Relaxed structures from a DFT study of these cases:
- Ga on Co's site in CoSi (P213)
- Ga on Si's site in CoSi (P213)

They can include metastable forms and reference structures, such as a clean host or a free molecule. Learned potentials proposed many of the starting structures, and made any amorphous part.

A periodic cell (Co107GaSi108), relaxed in r2SCAN:
216
Lattice="13.1487 0 0 0 13.1487 0 0 0 13.1487" pbc="T T T"
Co 5.055 0.643 0.621
Co 9.388 0.648 0.625
Co 5.028 5.03 0.64
Co 9.41 5.019 0.636
Co 0.621 5.055 0.643
Co 0.625 9.388 0.648
Co 5.026 9.403 0.637
Co 9.402 9.402 0.639
Ga 0.679 0.679 0.679
Si 5.905 2.891 0.682
Si 10.277 2.876 0.667
Si 1.594 3.056 0.687
Si 1.509 7.263 0.687
Si 5.897 7.261 0.685
Si 10.272 7.258 0.684
Si 1.539 11.491 0.694
Si 5.897 11.634 0.682
Si 10.25 11.638 0.676
Si 7.263 0.687 1.509
Si 11.491 0.694 1.539
Co 12.586 2.746 1.543
Co 3.764 2.861 1.55
Si 2.894 5.101 1.529
Si 7.266 5.071 1.506
Si 11.637 5.073 1.503
Si 2.892 9.43 1.51
Si 7.26 9.448 1.506
Si 11.635 9.452 1.512
Co 12.524 11.659 1.518
Si 3.056 0.687 1.594
Co 8.133 2.835 1.551
Co 3.75 7.221 1.552
Co 8.13 7.214 1.552
Co 12.506 7.216 1.555
Co 3.751 11.588 1.552
Co 8.119 11.595 1.552
Co 1.543 12.586 2.746
Co 5.942 3.749 2.835
Co 10.336 3.735 2.813
Co 1.551 8.133 2.835
Co 5.936 8.127 2.832
Co 10.317 8.124 2.832
Co 5.933 12.513 2.828
Co 10.289 12.487 2.848
Si 5.101 1.529 2.894
Si 9.43 1.51 2.892
Co 1.55 3.764 2.861
Si 0.682 5.905 2.891
Si 5.077 5.897 2.882
Si 9.452 5.886 2.875
Si 0.667 10.277 2.876
Si 5.072 10.27 2.878
Si 9.442 10.263 2.876
Si 0.687 1.594 3.056
Si 3.709 3.709 3.709
Si 8.084 3.702 3.699
Si 12.452 3.715 3.705
Co 2.835 5.942 3.749
Co 7.218 5.935 3.745
Co 11.594 5.935 3.74
Si 3.699 8.084 3.702
Si 8.081 8.079 3.698
Si 12.459 8.082 3.7
Co 2.813 10.336 3.735
Co 7.21 10.315 3.745
Co 11.6 10.326 3.73
Si 3.705 12.452 3.715
Si 8.071 12.457 3.705
Si 12.458 12.473 3.694
Co 2.861 1.55 3.764
Co 7.221 1.552 3.75
Co 11.588 1.552 3.751
Co 5.03 0.64 5.028
Co 9.403 0.637 5.026
Co 0.64 5.028 5.03
Co 5.027 5.027 5.027
Co 9.408 5.02 5.019
Co 0.636 9.41 5.019
Co 5.019 9.408 5.02
Co 9.406 9.403 5.021
Co 0.643 0.621 5.055
Si 1.529 2.894 5.101
Si 5.897 2.882 5.077
Si 10.27 2.878 5.072
Si 1.506 7.266 5.071
Si 5.892 7.262 5.07
Si 10.27 7.258 5.068
Si 1.503 11.637 5.073
Si 5.89 11.641 5.072
Si 10.266 11.635 5.073
Si 2.891 0.682 5.905
Si 7.261 0.685 5.897
Si 11.634 0.682 5.897
Co 3.749 2.835 5.942
Co 8.127 2.832 5.936
Co 12.513 2.828 5.933
Si 2.882 5.077 5.897
Si 7.262 5.07 5.892
Si 11.641 5.072 5.89
Co 3.745 7.218 5.935
Co 8.127 7.214 5.934
Co 12.508 7.216 5.932
Si 7.259 9.449 5.889
Si 2.875 9.452 5.886
Si 11.639 9.45 5.885
Co 3.74 11.594 5.935
Co 8.122 11.595 5.938
Co 12.506 11.594 5.928
Co 5.935 3.745 7.218
Co 10.315 3.745 7.21
Co 1.552 3.75 7.221
Co 1.552 8.13 7.214
Co 5.934 8.127 7.214
Co 10.316 8.126 7.211
Co 1.555 12.506 7.216
Co 5.932 12.508 7.216
Co 10.312 12.506 7.213
Si 0.687 1.509 7.263
Si 5.071 1.506 7.266
Si 9.448 1.506 7.26
Si 0.685 5.897 7.261
Si 5.07 5.892 7.262
Si 9.449 5.889 7.259
Si 0.684 10.272 7.258
Si 5.068 10.27 7.258
Si 9.446 10.267 7.257
Co 2.835 1.551 8.133
Co 7.214 1.552 8.13
Co 11.595 1.552 8.119
Si 3.702 3.699 8.084
Si 8.079 3.698 8.081
Si 12.457 3.705 8.071
Co 2.832 5.936 8.127
Co 7.214 5.934 8.127
Co 11.595 5.938 8.122
Si 3.698 8.081 8.079
Si 8.079 8.079 8.079
Si 12.461 8.081 8.076
Co 2.832 10.317 8.124
Co 7.211 10.316 8.126
Co 11.594 10.315 8.121
Si 3.7 12.459 8.082
Si 8.076 12.461 8.081
Si 12.458 12.457 8.07
Co 0.648 0.625 9.388
Co 5.019 0.636 9.41
Co 9.402 0.639 9.402
Si 1.51 2.892 9.43
Si 10.263 2.876 9.442
Co 0.637 5.026 9.403
Co 5.02 5.019 9.408
Co 9.403 5.021 9.406
Si 1.506 7.26 9.448
Si 5.889 7.259 9.449
Si 10.267 7.257 9.446
Co 0.639 9.402 9.402
Co 5.021 9.406 9.403
Co 9.403 9.403 9.403
Si 10.262 11.636 9.44
Si 5.886 2.875 9.452
Si 1.512 11.635 9.452
Si 5.885 11.639 9.45
Si 2.876 0.667 10.277
Si 7.258 0.684 10.272
Si 11.638 0.676 10.25
Co 3.735 2.813 10.336
Co 8.124 2.832 10.317
Co 12.487 2.848 10.289
Si 2.878 5.072 10.27
Si 7.258 5.068 10.27
Si 11.635 5.073 10.266
Co 3.745 7.21 10.315
Co 8.126 7.211 10.316
Co 12.506 7.213 10.312
Si 2.876 9.442 10.263
Si 7.257 9.446 10.267
Si 11.636 9.44 10.262
Co 3.73 11.6 10.326
Co 8.121 11.594 10.315
Co 12.514 11.581 10.301
Si 0.694 1.539 11.491
Si 5.073 1.503 11.637
Si 9.452 1.512 11.635
Co 5.935 3.74 11.594
Co 10.326 3.73 11.6
Co 1.552 3.751 11.588
Si 0.682 5.897 11.634
Si 5.072 5.89 11.641
Si 9.45 5.885 11.639
Co 1.552 8.119 11.595
Co 5.938 8.122 11.595
Co 10.315 8.121 11.594
Si 0.676 10.25 11.638
Si 5.073 10.266 11.635
Si 9.44 10.262 11.636
Co 5.928 12.506 11.594
Co 10.301 12.514 11.581
Co 1.518 12.524 11.659
Si 12.408 12.408 12.408
Co 11.659 1.518 12.524
Co 7.216 1.555 12.506
Si 3.715 3.705 12.452
Si 8.082 3.7 12.459
Si 12.473 3.694 12.458
Co 2.828 5.933 12.513
Co 7.216 5.932 12.508
Co 11.594 5.928 12.506
Si 3.705 8.071 12.457
Si 8.081 8.076 12.461
Si 12.457 8.07 12.458
Co 2.848 10.289 12.487
Co 7.213 10.312 12.506
Co 11.581 10.301 12.514
Si 3.694 12.458 12.473
Si 8.07 12.458 12.457
Co 2.746 1.543 12.586

A periodic cell (Co108GaSi107), relaxed in r2SCAN:
216
Lattice="13.1487 0 0 0 13.1487 0 0 0 13.1487" pbc="T T T"
Co 0.632 0.632 0.632
Co 5.023 0.63 0.629
Co 9.402 0.636 0.636
Co 0.629 5.023 0.63
Co 5.021 5.022 0.64
Co 9.407 5.023 0.636
Co 0.636 9.402 0.636
Co 5.021 9.402 0.639
Co 9.404 9.404 0.638
Si 1.501 2.873 0.678
Si 5.891 2.877 0.683
Si 10.273 2.877 0.682
Si 1.505 7.257 0.687
Si 5.888 7.257 0.689
Si 10.273 7.261 0.685
Si 1.503 11.639 0.682
Si 5.889 11.641 0.687
Si 10.27 11.642 0.685
Si 2.873 0.678 1.501
Si 7.257 0.687 1.505
Si 11.639 0.682 1.503
Co 3.743 2.802 1.493
Co 8.137 2.823 1.548
Co 12.501 2.823 1.542
Si 2.871 5.058 1.512
Si 7.269 5.076 1.501
Si 11.642 5.069 1.505
Si 2.877 9.45 1.506
Si 7.26 9.452 1.506
Si 11.642 9.451 1.505
Co 3.745 7.209 1.557
Co 8.13 7.216 1.553
Co 12.508 7.214 1.553
Co 3.744 11.591 1.552
Co 8.127 11.596 1.554
Co 12.507 11.593 1.551
Co 1.493 3.743 2.802
Co 10.32 3.747 2.829
Co 5.99 3.754 2.81
Co 1.548 8.137 2.823
Co 5.938 8.131 2.829
Co 10.319 8.13 2.83
Co 1.542 12.501 2.823
Co 5.935 12.513 2.829
Co 10.316 12.511 2.829
Si 0.678 1.501 2.873
Si 5.058 1.512 2.871
Si 9.45 1.506 2.877
Si 0.683 5.891 2.877
Si 5.073 5.886 2.889
Si 9.453 5.891 2.878
Si 0.682 10.273 2.877
Si 5.069 10.274 2.877
Si 9.45 10.273 2.877
Co 2.802 1.493 3.743
Co 7.209 1.557 3.745
Co 11.591 1.552 3.744
Ga 3.694 3.694 3.694
Si 8.091 3.696 3.7
Si 12.46 3.697 3.695
Co 7.222 5.944 3.748
Co 11.594 5.939 3.746
Si 3.7 8.091 3.696
Si 8.082 8.084 3.698
Si 12.462 8.082 3.697
Co 2.829 10.32 3.747
Co 7.213 10.322 3.746
Co 11.593 10.319 3.745
Si 3.695 12.46 3.697
Si 8.077 12.467 3.697
Si 12.459 12.462 3.696
Co 2.81 5.99 3.754
Co 0.63 0.629 5.023
Co 5.022 0.64 5.021
Co 9.402 0.639 5.021
Co 0.64 5.021 5.022
Co 9.407 5.022 5.024
Co 0.636 9.407 5.023
Co 5.024 9.407 5.022
Co 9.404 9.406 5.022
Si 1.512 2.871 5.058
Si 5.886 2.889 5.073
Si 10.274 2.877 5.069
Co 5.054 5.054 5.054
Si 1.501 7.269 5.076
Si 5.894 7.266 5.073
Si 10.273 7.262 5.069
Si 1.505 11.642 5.069
Si 5.888 11.647 5.068
Si 10.27 11.644 5.068
Si 2.877 0.683 5.891
Si 7.257 0.689 5.888
Si 11.641 0.687 5.889
Co 8.131 2.829 5.938
Co 12.513 2.829 5.935
Si 2.889 5.073 5.886
Si 7.266 5.073 5.894
Si 11.647 5.068 5.888
Co 3.748 7.222 5.944
Co 8.133 7.217 5.94
Co 12.51 7.214 5.938
Si 2.878 9.453 5.891
Si 7.261 9.454 5.89
Si 11.642 9.452 5.889
Co 3.746 11.594 5.939
Co 8.128 11.597 5.937
Co 12.508 11.595 5.937
Co 3.754 2.81 5.99
Co 1.557 3.745 7.209
Co 5.944 3.748 7.222
Co 10.322 3.746 7.213
Co 1.553 8.13 7.216
Co 5.94 8.133 7.217
Co 10.321 8.13 7.214
Co 1.553 12.508 7.214
Co 5.938 12.51 7.214
Co 10.319 12.511 7.213
Si 0.687 1.505 7.257
Si 5.076 1.501 7.269
Si 9.452 1.506 7.26
Si 0.689 5.888 7.257
Si 5.073 5.894 7.266
Si 9.454 5.89 7.261
Si 0.685 10.273 7.261
Si 5.069 10.273 7.262
Si 9.452 10.273 7.26
Co 2.823 1.548 8.137
Co 7.216 1.553 8.13
Co 11.596 1.554 8.127
Si 3.696 3.7 8.091
Si 8.084 3.698 8.082
Si 12.467 3.697 8.077
Co 2.829 5.938 8.131
Co 7.217 5.94 8.133
Co 11.597 5.937 8.128
Si 3.698 8.082 8.084
Si 8.082 8.082 8.082
Si 12.464 8.08 8.081
Co 2.83 10.319 8.13
Co 7.214 10.321 8.13
Co 11.595 10.319 8.129
Si 3.697 12.462 8.082
Si 8.081 12.464 8.08
Si 12.462 12.463 8.079
Co 0.636 0.636 9.402
Co 5.023 0.636 9.407
Co 9.404 0.638 9.404
Si 10.273 2.877 9.45
Co 0.639 5.021 9.402
Co 5.022 5.024 9.407
Co 9.406 5.022 9.404
Co 0.638 9.404 9.404
Co 5.022 9.404 9.406
Co 9.405 9.405 9.405
Si 1.506 2.877 9.45
Si 5.891 2.878 9.453
Si 1.506 7.26 9.452
Si 5.89 7.261 9.454
Si 10.273 7.26 9.452
Si 1.505 11.642 9.451
Si 5.889 11.642 9.452
Si 10.272 11.643 9.451
Si 2.877 0.682 10.273
Si 7.261 0.685 10.273
Si 11.642 0.685 10.27
Co 3.747 2.829 10.32
Co 8.13 2.83 10.319
Co 12.511 2.829 10.316
Si 2.877 5.069 10.274
Si 7.262 5.069 10.273
Si 11.644 5.068 10.27
Co 3.746 7.213 10.322
Co 8.13 7.214 10.321
Co 12.511 7.213 10.319
Si 2.877 9.45 10.273
Si 7.26 9.452 10.273
Si 11.643 9.451 10.272
Co 3.745 11.593 10.319
Co 8.129 11.595 10.319
Co 12.51 11.594 10.318
Si 0.682 1.503 11.639
Si 5.069 1.505 11.642
Si 9.451 1.505 11.642
Co 1.552 3.744 11.591
Co 5.939 3.746 11.594
Co 10.319 3.745 11.593
Si 0.687 5.889 11.641
Si 5.068 5.888 11.647
Si 9.452 5.889 11.642
Co 1.554 8.127 11.596
Co 5.937 8.128 11.597
Co 10.319 8.129 11.595
Si 0.685 10.27 11.642
Si 5.068 10.27 11.644
Si 9.451 10.272 11.643
Co 1.551 12.507 11.593
Co 5.937 12.508 11.595
Co 10.318 12.51 11.594
Co 2.823 1.542 12.501
Co 7.214 1.553 12.508
Co 11.593 1.551 12.507
Si 3.697 3.695 12.46
Si 8.082 3.697 12.462
Si 12.462 3.696 12.459
Co 2.829 5.935 12.513
Co 7.214 5.938 12.51
Co 11.595 5.937 12.508
Si 3.697 8.077 12.467
Si 8.08 8.081 12.464
Si 12.463 8.079 12.462
Co 2.829 10.316 12.511
Co 7.213 10.319 12.511
Co 11.594 10.318 12.51
Si 3.696 12.459 12.462
Si 8.079 12.462 12.463
Si 12.46 12.46 12.46
